Relaxed structures from a DFT study of an O vacancy near the interface of amorphous Al2O3 on amorphous InGa3Zn2O8

They can include metastable forms and reference structures, such as a clean host or a free molecule. Learned potentials proposed many of the starting structures, and made any amorphous part.

A periodic cell (Al52Ga30In10O157Zn20, charge +2), relaxed in HSE06:
269
Lattice="11 0 0 0 11 0 0 0 25.3497" pbc="T T T"
Ga 8.361 3.906 0.154
Ga 2.651 6.466 0.181
O 7.781 9.332 0.182
In 2.564 3.463 0.408
O 0.377 9.958 0.359
Zn 7.196 0.225 0.603
Zn 3.688 0.369 0.709
O 8.934 5.598 0.849
O 6.2 6.981 0.808
Ga 9.581 9.243 0.804
Ga 5.569 5.201 1.012
O 3.681 5.278 1.06
O 1.417 7.574 1.052
O 5.699 3.176 1.189
In 10.856 6.171 1.26
O 0.139 1.17 1.692
O 3.038 1.992 1.734
Zn 7.943 7.002 1.706
O 8.654 3.202 1.83
Zn 1.54 9.365 1.946
O 3.386 9.834 1.886
O 9.826 7.872 2.149
O 8.914 10.532 2.113
Zn 10.499 2.899 2.248
O 6.16 0.361 2.268
O 0.583 4.489 2.359
Ga 5.938 2.131 2.641
O 6.052 5.304 2.909
Ga 10.266 0.308 3.097
Zn 7.913 4.201 3.296
O 7.439 7.982 3.288
Ga 2.791 1.998 3.524
O 0.354 9.781 3.534
In 7.262 10 3.469
Ga 3.932 9.988 3.595
O 4.557 2.637 3.886
O 0.793 6.796 3.893
Ga 10.465 8.077 3.878
O 7.131 2.525 4.008
Zn 4.587 4.712 4.016
Ga 1.169 4.885 4.056
O 2.858 0.352 4.241
O 10.001 1.823 4.195
Ga 6.696 6.642 4.209
O 1.692 3.002 4.534
O 5.473 9.76 4.493
O 8.099 5.526 4.687
O 2.937 5.316 4.776
O 3.051 8.807 4.913
O 8.599 10.712 4.94
Ga 8.26 1.556 5.136
Zn 1.584 10.2 5.07
Zn 2.21 7.119 5.251
O 5.302 7.102 5.279
Ga 5.412 2.484 5.576
O 9.849 8.039 5.567
Zn 10.637 2.891 5.837
O 5.765 4.281 5.76
O 0.358 4.715 5.754
Ga 4.697 8.757 5.971
O 6.584 1.167 6.096
O 8.732 2.779 6.517
In 2.327 3.862 6.518
Zn 10.546 6.37 6.514
Zn 4.703 5.848 6.603
O 3.947 2.425 6.74
In 7.666 4.808 6.653
In 9.034 9.574 6.719
O 0.6 10.298 6.665
O 1.358 7.165 7.049
O 4.448 10.367 6.961
O 7 9.176 7.208
Ga 6.199 10.822 7.311
O 0.894 2.482 7.44
O 9.21 5.674 7.629
Zn 1.5 0.628 7.705
Ga 0.84 8.761 7.733
O 3.383 5.121 7.761
O 6.228 6.002 7.814
O 4.198 7.975 7.779
O 8.908 0.164 8.159
Ga 4.395 1.916 8.439
O 10.111 8.647 8.362
In 8.055 2.08 8.521
O 6.074 1.128 8.682
Ga 3.815 9.742 8.65
Zn 2.863 6.7 8.791
O 3.108 0.7 8.851
O 7.18 3.937 8.88
In 6.151 7.845 8.865
O 2.017 9.406 8.927
Ga 5.523 4.801 9.12
Ga 0.382 2.711 9.249
Zn 8.921 5.019 9.392
O 9.649 3.142 9.577
O 5.409 9.682 9.64
O 0.269 0.856 9.712
O 4.497 3.295 9.655
O 1.596 3.939 9.874
Ga 9.504 7.888 9.906
Ga 9.605 10.959 9.892
O 7.77 7.379 10.023
O 4.855 6.263 10.052
Zn 1.925 0.022 10.359
O 10.039 6.237 10.488
Zn 6.245 0.219 10.571
O 8.188 1.008 10.584
O 2.023 6.925 10.584
Ga 3.079 3.344 10.853
O 9.848 9.451 10.967
In 0.736 5.38 11.248
O 2.989 9.786 11.324
O 2.451 1.734 11.498
In 9.167 2.583 11.736
Zn 7.898 6.348 11.785
Ga 4.489 6.342 11.862
Ga 2.201 8.269 11.881
O 5.319 1.018 12.076
O 10.979 3.55 12.097
O 8.166 4.445 12.108
O 3.571 4.652 12.063
Zn 3.687 0.126 12.542
O 6.118 6.918 12.455
O 10.311 1.038 12.799
Ga 1.089 1.525 12.796
Ga 9.896 9.106 12.851
O 3.491 7.462 12.979
O 8.529 7.868 12.986
O 0.65 8.319 12.987
O 0.709 5.644 13.323
Ga 6.205 1.848 13.42
O 1.982 0.045 13.508
O 8.051 2.101 13.618
Ga 6.776 8.265 13.573
O 6.009 3.66 13.678
Zn 4.129 4.105 13.795
Al 7.833 4.101 13.823
O 6.587 10.055 13.799
Al 0.178 4.066 13.877
O 1.4 2.784 14.033
Al 0.743 7.074 14.288
O 9.746 10.03 14.437
Ga 9.47 0.941 14.584
O 9.541 4.04 14.584
O 7.52 5.615 14.795
Al 3.769 7.518 14.838
O 4.231 5.717 15.003
O 5.547 1.372 15.134
O 5.804 7.628 15.107
O 3.425 9.324 15.087
Al 2.051 10.482 15.149
O 2.126 6.835 15.291
O 10.367 7.295 15.327
Al 6.509 10.857 15.336
O 3.334 3.443 15.524
Al 5.901 5.804 15.626
Al 8.809 6.505 15.721
Al 1.529 2.523 15.811
O 0.857 4.309 15.837
Al 2.564 5.148 15.846
O 8.105 0.389 15.914
O 10.58 1.927 15.866
Al 10 9.005 15.938
O 2.347 0.965 16.046
O 0.73 9.661 16.042
O 8.315 8.226 16.092
Al 4.845 2.716 16.177
Al 9.872 3.59 16.37
O 5.873 4.146 16.484
O 5.795 9.818 16.541
Al 6.644 8.223 16.737
Al 4.125 9.376 16.732
O 9.073 5.211 16.934
O 8.181 2.906 16.95
O 4.113 7.66 16.991
O 6.756 6.383 17.183
Al 7.399 4.455 17.352
Al 8.072 1.248 17.463
O 2.654 5.319 17.589
O 2.975 10.213 17.648
O 4.407 1.972 17.672
O 1.649 2.597 17.753
Al 1.224 9.643 17.772
Al 2.785 1.046 17.904
Al 2.954 6.986 18.126
O 10.297 9.141 18.111
O 10.435 3.507 18.185
O 6.643 0.668 18.326
O 1.504 7.978 18.255
Al 1.313 4.352 18.353
O 9.472 0.853 18.467
Al 0.036 1.837 18.508
O 6.939 8.547 18.465
O 1.01 0.248 18.569
O 0.251 5.744 18.663
Al 7.369 6.853 18.922
Al 9.58 5.075 18.957
Al 10.854 7.464 18.958
O 7.612 4.801 19.084
O 9.11 6.878 19.076
Al 5.238 1.592 19.215
Al 6.484 10.108 19.329
Al 9.565 10.286 19.321
O 4.839 9.401 19.627
O 3.506 0.966 19.669
O 3.633 6.792 19.726
O 2.063 4.257 20.055
O 6.127 6.492 20.147
O 0.593 1.954 20.222
O 6.056 2.949 20.156
O 8.058 10.089 20.188
Al 1.099 0.212 20.458
Al 6.292 4.733 20.52
O 5.837 0.495 20.626
Al 5.024 7.878 20.589
O 2.201 9.792 20.592
O 9.876 4.713 20.698
O 0.255 7.547 20.685
O 10.538 10.414 20.747
Al 3.884 10.501 20.657
Al 3.083 5.53 20.804
Al 1.453 3.058 21.222
Al 6.696 1.841 21.471
O 4.508 4.671 21.468
Al 0.167 5.845 21.497
Al 1.801 8.199 21.496
O 6.275 8.678 21.685
O 3.688 8.203 21.818
Al 7.695 9.609 21.848
O 1.917 6.307 21.869
O 8.366 2.347 22.009
O 7.296 4.866 22.051
O 2.816 2.435 22.215
Al 8.987 4.196 22.16
O 1.095 0.481 22.268
O 0.613 4.058 22.37
Al 10.703 10.266 22.544
O 4.005 10.932 22.484
Al 4.257 3.35 22.621
O 9.192 9.113 22.643
O 9.989 6.041 22.815
O 7.225 0.095 22.877
O 5.734 2.405 22.851
Al 2.576 0.837 23.043
O 0.878 8.938 22.971
Al 6.635 5.744 23.445
Al 9.343 7.518 23.431
Al 4.245 7.964 23.425
Al 8.547 1.355 23.498
Al 5.486 10.788 23.467
O 5.104 6.495 23.68
O 7.669 7.133 23.839
O 10.059 0.489 23.918
O 9.439 3.769 23.952
Al 0.21 4.072 24.041
O 5.342 9.157 24.21
O 4.115 3.393 24.382
O 2.763 7.882 24.402
O 2.229 0.563 24.73
Al 1.007 8.51 24.688
Al 5.795 2.601 24.755
O 6.674 4.505 24.777
O 5.294 0.784 24.944
O 7.63 1.942 24.908
O 10.285 7.86 24.889
Al 6.618 8.126 24.889
O 0.74 2.673 24.977
O 1.22 5.231 25.035
Al 0.489 0.851 25.264

A periodic cell (Al52Ga30In10O157Zn20, charge +1, net moment 1 μB), relaxed in HSE06:
269
Lattice="11 0 0 0 11 0 0 0 25.3497" pbc="T T T"
Ga 8.361 3.976 0.243
O 7.821 9.371 0.27
O 0.297 9.893 0.327
In 2.501 3.84 0.393
Zn 7.482 0.311 0.709
Zn 3.58 0.546 0.708
Ga 3.443 7.286 0.787
O 5.439 7.33 0.844
Ga 9.564 9.101 0.934
Ga 5.487 5.13 0.988
O 3.65 5.452 1.113
O 5.757 3.162 1.202
O 8.945 5.516 1.171
In 10.969 6.192 1.203
O 1.58 7.679 1.156
O 2.994 2.236 1.646
O 8.965 2.883 1.607
O 0.334 1.033 1.739
Zn 10.909 2.912 1.666
O 3.373 9.884 1.792
Zn 1.475 9.572 1.931
O 6.255 0.366 2.229
O 8.987 10.555 2.153
O 0.755 4.517 2.335
O 9.898 7.806 2.309
Ga 6.027 2.117 2.65
O 5.951 5.524 2.768
Zn 8.286 6.415 2.808
Ga 10.302 0.408 3.132
O 7.225 8.001 3.074
Ga 5.523 7.351 3.187
Zn 8.688 3.667 3.309
Ga 2.839 2.089 3.441
Ga 3.922 9.995 3.522
In 7.323 9.998 3.466
O 0.391 9.858 3.588
O 4.643 2.628 3.872
Ga 10.691 8.109 3.947
O 7.266 2.46 3.967
Zn 4.75 4.708 4.006
O 0.962 6.791 3.978
O 2.879 0.412 4.101
Ga 1.272 4.877 4.07
O 9.993 1.855 4.285
O 8.686 5.238 4.333
O 5.478 9.845 4.44
O 1.765 3.014 4.543
O 3.067 5.279 4.825
O 3.03 8.927 4.936
O 8.619 10.682 4.976
O 5.172 7.23 5.089
Zn 1.639 10.351 5.087
Ga 8.295 1.517 5.228
Zn 2.4 7.131 5.268
Ga 5.472 2.491 5.577
O 9.957 8.038 5.592
O 5.896 4.291 5.658
O 0.504 4.724 5.811
Zn 10.675 2.951 5.871
Ga 4.712 8.849 5.939
O 6.63 1.19 6.147
In 7.799 4.98 6.24
Zn 4.829 5.935 6.448
O 8.75 2.842 6.523
In 2.436 3.887 6.529
Zn 10.675 6.369 6.513
O 4.028 2.455 6.744
In 9.077 9.558 6.726
O 0.637 10.321 6.678
O 4.517 10.432 6.968
O 1.478 7.161 7.092
O 7.044 9.18 7.204
O 0.949 2.514 7.448
Ga 6.276 10.833 7.382
O 9.204 5.708 7.487
Zn 1.485 0.654 7.745
O 6.324 6.032 7.68
O 4.243 8.024 7.738
Ga 0.9 8.767 7.719
O 3.626 5.126 7.754
O 8.863 0.208 8.139
O 10.167 8.674 8.362
Ga 4.415 1.916 8.453
In 8.027 2.199 8.503
Ga 3.854 9.768 8.635
O 6.099 1.162 8.713
Zn 2.945 6.72 8.763
In 6.186 7.838 8.8
O 3.124 0.703 8.854
Ga 5.438 4.833 8.95
O 2.06 9.412 8.931
O 7.112 3.988 9.042
Ga 0.366 2.754 9.23
Zn 8.779 5.109 9.255
O 9.641 3.207 9.546
O 4.467 3.299 9.647
O 5.46 9.702 9.612
O 0.266 0.879 9.686
Ga 9.584 0.001 9.861
O 1.597 3.965 9.858
Ga 9.527 7.904 9.891
O 4.849 6.306 9.976
O 7.795 7.356 9.975
Zn 1.926 0.029 10.352
O 10.048 6.225 10.38
Zn 6.26 0.247 10.58
O 8.191 1.046 10.586
O 2.045 6.921 10.578
Ga 3.072 3.349 10.843
O 9.827 9.48 10.943
In 0.711 5.391 11.216
O 2.978 9.798 11.34
O 2.433 1.743 11.499
In 9.146 2.627 11.705
Zn 7.871 6.342 11.747
Ga 4.473 6.352 11.795
Ga 2.195 8.269 11.872
O 3.571 4.665 12.046
O 5.306 1.022 12.084
O 10.978 3.55 12.081
O 8.178 4.471 12.14
O 6.098 6.923 12.417
Zn 3.665 0.145 12.549
O 10.285 1.058 12.79
Ga 1.063 1.539 12.787
Ga 9.871 9.119 12.822
O 8.505 7.878 12.947
O 3.487 7.456 12.962
O 0.628 8.322 12.97
O 0.665 5.65 13.301
Ga 6.188 1.861 13.424
O 1.956 0.059 13.514
O 8.032 2.11 13.619
Ga 6.751 8.258 13.552
O 5.994 3.671 13.689
Zn 4.115 4.129 13.786
Al 7.82 4.107 13.834
O 6.564 10.047 13.796
Al 0.152 4.069 13.862
O 1.372 2.79 14.036
Al 0.71 7.074 14.271
O 9.718 10.036 14.412
Ga 9.442 0.952 14.567
O 9.525 4.037 14.592
O 7.5 5.622 14.797
Al 3.745 7.51 14.817
O 4.207 5.716 15.014
O 5.526 1.371 15.133
O 5.776 7.625 15.094
O 3.383 9.311 15.088
Al 2.018 10.483 15.152
O 2.098 6.824 15.269
O 10.335 7.297 15.315
Al 6.483 10.851 15.332
O 3.312 3.442 15.52
Al 5.88 5.802 15.627
Al 8.779 6.505 15.737
Al 1.498 2.52 15.814
O 0.832 4.305 15.845
O 8.082 0.379 15.913
O 10.554 1.92 15.864
Al 2.537 5.143 15.852
Al 9.964 9.011 15.909
O 0.685 9.669 16.043
O 2.318 0.964 16.052
O 8.288 8.233 16.088
Al 4.817 2.712 16.179
Al 9.85 3.58 16.375
O 5.849 4.141 16.487
O 5.755 9.812 16.529
Al 6.614 8.225 16.735
Al 4.087 9.364 16.733
O 9.043 5.198 16.936
O 8.156 2.89 16.956
O 4.085 7.65 17.004
O 6.737 6.387 17.173
Al 7.372 4.436 17.362
Al 8.047 1.229 17.47
O 2.622 5.31 17.596
O 2.935 10.205 17.645
O 4.38 1.964 17.674
O 1.617 2.587 17.764
Al 1.179 9.639 17.778
Al 2.754 1.039 17.914
Al 2.916 6.979 18.133
O 10.27 9.14 18.136
O 10.405 3.495 18.195
O 1.466 7.971 18.239
O 6.617 0.647 18.329
Al 1.271 4.346 18.361
O 9.44 0.838 18.488
Al 0.005 1.826 18.532
O 6.907 8.546 18.463
O 0.975 0.237 18.587
O 0.209 5.744 18.642
Al 7.327 6.845 18.921
Al 9.541 5.077 18.956
Al 10.819 7.461 18.957
O 7.582 4.795 19.086
O 9.07 6.88 19.065
Al 5.211 1.581 19.221
Al 6.453 10.093 19.357
Al 9.527 10.27 19.351
O 4.804 9.384 19.64
O 3.476 0.955 19.67
O 3.556 6.787 19.746
O 1.99 4.244 20.075
O 6.053 6.462 20.1
O 0.555 1.929 20.248
O 6.024 2.94 20.161
O 8.024 10.067 20.221
Al 1.05 0.183 20.483
Al 6.226 4.726 20.542
O 5.802 0.486 20.622
Al 4.979 7.849 20.592
O 2.161 9.772 20.597
O 9.827 4.733 20.691
O 0.221 7.544 20.684
Al 3.843 10.486 20.663
Al 3.013 5.518 20.821
O 10.494 10.376 20.787
Al 1.385 3.052 21.255
O 4.444 4.648 21.442
Al 6.649 1.833 21.488
Al 0.08 5.869 21.525
Al 1.771 8.175 21.518
O 6.28 8.59 21.654
O 3.651 8.194 21.826
O 1.843 6.278 21.894
Al 7.656 9.575 21.885
O 8.315 2.373 22.003
O 7.235 4.907 22.076
Al 8.931 4.246 22.169
O 1.067 0.437 22.285
O 2.752 2.463 22.284
O 0.47 4.002 22.388
O 3.978 10.935 22.475
Al 10.676 10.208 22.589
Al 4.208 3.394 22.668
O 9.143 9.075 22.727
O 7.178 0.113 22.845
O 9.823 6.063 22.779
O 5.678 2.425 22.862
O 0.859 8.865 23.02
Al 2.547 0.824 23.051
Al 4.295 7.988 23.41
Al 8.504 1.367 23.479
Al 6.624 5.806 23.485
Al 5.449 10.842 23.499
O 5.066 6.465 23.573
Al 9.283 7.502 23.567
O 10.008 0.48 23.905
O 9.31 3.793 23.968
Al 0.079 3.97 24.061
O 7.618 7.146 24.111
O 5.426 9.193 24.152
O 4.116 3.497 24.432
O 2.916 8.062 24.525
O 2.154 0.52 24.713
Al 1.105 8.428 24.746
Al 5.736 2.552 24.779
O 5.144 0.837 24.924
O 7.549 1.908 24.876
O 6.683 4.642 24.886
O 0.969 5.149 25.002
O 10.337 7.732 24.987
O 0.584 2.601 25.064
Al 6.574 8.232 25.103
Al 0.443 0.751 25.246

A periodic cell (Al52Ga30In10O157Zn20), relaxed in HSE06:
269
Lattice="11 0 0 0 11 0 0 0 25.3497" pbc="T T T"
Ga 8.366 3.908 0.21
O 7.883 9.351 0.195
In 2.523 3.846 0.335
O 0.297 9.88 0.306
Zn 7.491 0.272 0.707
Zn 3.608 0.632 0.707
O 5.771 7.116 0.738
Ga 5.539 5.146 0.877
Ga 9.577 9.08 0.949
O 3.683 5.416 1.041
Ga 3.304 7.269 1.128
O 5.775 3.142 1.159
O 8.856 5.48 1.161
In 10.872 6.163 1.242
O 1.439 7.696 1.245
O 9.003 2.856 1.588
O 0.329 0.997 1.719
O 2.951 2.293 1.668
Zn 10.954 2.891 1.667
Zn 1.459 9.695 1.926
O 3.337 10.069 1.865
O 8.948 10.537 2.141
O 6.243 0.362 2.216
O 0.638 4.53 2.407
O 9.808 7.787 2.365
Ga 6.043 2.121 2.621
O 5.984 5.501 2.698
Zn 8.137 6.449 2.781
Ga 5.378 7.336 2.774
O 7.047 8.037 3.034
Ga 10.259 0.404 3.11
Zn 8.684 3.747 3.231
Ga 2.799 2.167 3.466
In 7.258 9.995 3.49
O 0.341 9.863 3.577
Ga 3.885 10.208 3.588
O 7.292 2.501 3.911
O 4.649 2.594 3.853
Zn 4.823 4.678 3.927
O 1.056 6.837 3.919
Ga 10.72 8.086 3.961
Ga 1.251 4.934 4.102
Zn 2.996 7.19 4.092
O 2.776 0.531 4.213
O 10.009 1.838 4.271
O 8.667 5.294 4.294
O 5.426 9.949 4.495
O 1.7 3.045 4.587
O 3.106 5.226 4.635
O 2.963 9.012 4.84
O 4.954 7.274 4.975
O 8.585 10.705 4.951
Zn 1.539 10.345 5.094
Ga 8.305 1.565 5.182
Ga 5.456 2.525 5.566
O 5.897 4.318 5.624
O 10.033 8.067 5.638
Zn 10.721 2.958 5.823
O 0.514 4.778 5.843
Ga 4.57 8.866 5.914
O 6.639 1.246 6.122
In 7.804 5.017 6.201
Zn 4.791 5.994 6.362
O 8.768 2.901 6.465
In 2.436 3.93 6.512
Zn 10.735 6.393 6.622
O 4.027 2.486 6.741
In 9.099 9.615 6.701
O 0.606 10.325 6.724
O 4.48 10.464 6.968
O 7.075 9.231 7.226
Ga 6.254 10.859 7.303
O 0.953 2.529 7.444
O 9.159 5.788 7.475
O 1.296 7.104 7.547
O 6.29 6.094 7.606
Zn 1.51 0.669 7.749
O 3.653 5.145 7.71
O 4.201 8.073 7.727
Ga 0.844 8.802 7.83
O 8.891 0.308 8.064
Ga 4.432 1.948 8.447
In 8.024 2.232 8.433
O 10.089 8.912 8.499
Ga 3.847 9.802 8.646
O 6.104 1.163 8.68
Zn 2.878 6.739 8.708
In 6.167 7.866 8.765
O 3.135 0.764 8.884
Ga 5.403 4.877 8.867
O 7.084 4.019 8.952
O 2.045 9.526 8.963
Ga 0.347 2.773 9.213
Zn 8.757 5.139 9.221
O 9.616 3.236 9.513
O 4.474 3.334 9.638
O 5.436 9.698 9.638
O 0.256 0.908 9.706
O 1.599 3.979 9.841
Ga 9.605 10.951 9.769
O 4.843 6.329 9.94
Ga 9.475 7.937 9.931
O 7.758 7.34 9.975
Zn 1.928 0.075 10.373
O 10.037 6.257 10.37
Zn 6.285 0.245 10.543
O 8.212 1.004 10.552
O 2.111 6.933 10.651
Ga 3.076 3.371 10.826
O 9.793 9.495 11.002
In 0.723 5.437 11.162
O 2.96 9.83 11.381
O 2.452 1.783 11.547
In 9.133 2.575 11.658
Zn 7.848 6.31 11.741
Ga 4.444 6.372 11.75
Ga 2.208 8.294 11.923
O 10.963 3.546 11.977
O 3.573 4.676 12.044
O 5.339 1.02 12.069
O 8.21 4.445 12.152
O 6.084 6.898 12.413
Zn 3.695 0.166 12.551
O 10.318 1.104 12.845
Ga 1.101 1.561 12.843
Ga 9.864 9.097 12.85
O 3.512 7.465 12.986
O 8.508 7.84 12.963
O 0.639 8.32 13.013
O 0.616 5.641 13.281
Ga 6.204 1.85 13.42
Ga 6.75 8.23 13.546
O 1.997 0.096 13.554
O 8.046 2.102 13.62
O 6.01 3.658 13.696
Al 0.057 4.048 13.689
Zn 4.141 4.148 13.777
Al 7.838 4.078 13.841
O 6.58 10.022 13.795
O 1.302 2.873 14.085
Al 0.719 7.043 14.283
O 9.737 10.02 14.436
Ga 9.467 0.942 14.591
O 9.561 4.019 14.611
O 7.527 5.594 14.806
Al 3.764 7.484 14.826
O 4.239 5.699 15.038
O 5.542 1.348 15.126
O 5.804 7.603 15.103
O 3.396 9.285 15.099
Al 2.044 10.473 15.175
O 2.116 6.766 15.262
O 10.356 7.271 15.34
Al 6.507 10.831 15.328
O 3.333 3.424 15.51
Al 5.912 5.782 15.64
Al 8.796 6.485 15.757
O 8.1 0.366 15.916
O 10.577 1.897 15.895
Al 1.486 2.511 15.858
Al 2.592 5.117 15.903
Al 9.99 8.988 15.936
O 2.333 0.961 16.061
O 0.899 4.271 16.149
O 8.312 8.214 16.102
O 0.713 9.65 16.053
Al 4.836 2.69 16.174
Al 9.894 3.559 16.409
O 5.875 4.116 16.492
O 5.782 9.793 16.527
Al 6.638 8.206 16.747
Al 4.117 9.346 16.734
O 9.063 5.168 16.945
O 8.179 2.857 16.963
O 4.122 7.639 17.021
O 6.769 6.366 17.181
Al 7.4 4.403 17.367
Al 8.075 1.197 17.486
O 2.727 5.308 17.643
O 2.961 10.188 17.637
O 4.411 1.932 17.668
O 1.642 2.517 17.825
Al 1.209 9.605 17.786
Al 2.781 1.015 17.928
O 10.294 9.097 18.131
O 10.403 3.447 18.234
Al 1.269 4.336 18.238
Al 2.972 6.977 18.177
O 1.504 7.945 18.248
O 6.647 0.597 18.338
O 9.472 0.801 18.495
O 6.94 8.523 18.473
O 0.995 0.181 18.618
Al 0.036 1.792 18.576
O 0.216 5.725 18.592
Al 7.35 6.823 18.943
Al 9.571 5.046 18.97
Al 10.856 7.422 18.973
O 7.604 4.768 19.088
O 9.094 6.85 19.106
Al 5.248 1.532 19.209
Al 6.485 10.043 19.399
Al 9.576 10.236 19.357
O 3.518 0.91 19.669
O 4.832 9.33 19.679
O 3.565 6.806 19.81
O 1.968 4.241 20.044
O 6.071 2.888 20.131
O 6.064 6.428 20.107
O 8.076 10.056 20.229
O 0.575 1.863 20.289
Al 1.095 0.119 20.502
Al 6.249 4.68 20.513
O 5.83 0.441 20.626
O 2.219 9.714 20.618
O 9.88 4.681 20.695
O 0.301 7.469 20.692
Al 5.01 7.816 20.678
Al 3.888 10.456 20.684
Al 3.035 5.467 20.803
O 10.548 10.3 20.794
Al 1.42 3.029 21.226
O 4.469 4.576 21.38
Al 6.679 1.792 21.473
Al 0.162 5.793 21.54
Al 1.843 8.113 21.553
O 6.362 8.57 21.629
O 1.916 6.218 21.935
O 3.696 8.164 21.944
Al 7.727 9.544 21.89
O 8.352 2.305 21.981
O 7.285 4.847 22.02
Al 8.96 4.165 22.141
O 2.787 2.411 22.235
O 1.121 0.353 22.303
O 0.54 3.968 22.396
O 4.023 10.907 22.488
Al 4.236 3.346 22.63
Al 10.739 10.143 22.606
O 9.213 9.031 22.719
O 5.721 2.408 22.832
O 9.926 6.005 22.798
O 7.212 0.053 22.861
Al 2.591 0.796 23.055
O 0.916 8.785 23.065
Al 6.668 5.74 23.425
Al 8.534 1.311 23.469
O 5.097 6.362 23.493
Al 9.362 7.451 23.539
Al 5.48 10.749 23.52
Al 4.268 7.861 23.557
O 10.048 0.451 23.884
O 9.329 3.744 23.934
O 7.686 7.081 23.99
Al 0.087 3.976 24.057
O 5.456 9.099 24.174
O 4.119 3.43 24.388
O 2.18 0.533 24.719
Al 5.779 2.536 24.74
O 2.948 7.974 24.731
O 6.705 4.524 24.779
Al 1.118 8.366 24.812
O 5.183 0.807 24.905
O 7.589 1.866 24.864
O 0.939 5.145 25.045
O 10.331 7.696 25.012
Al 6.703 8.158 25.025
O 0.597 2.596 25.053
Al 0.455 0.743 25.22
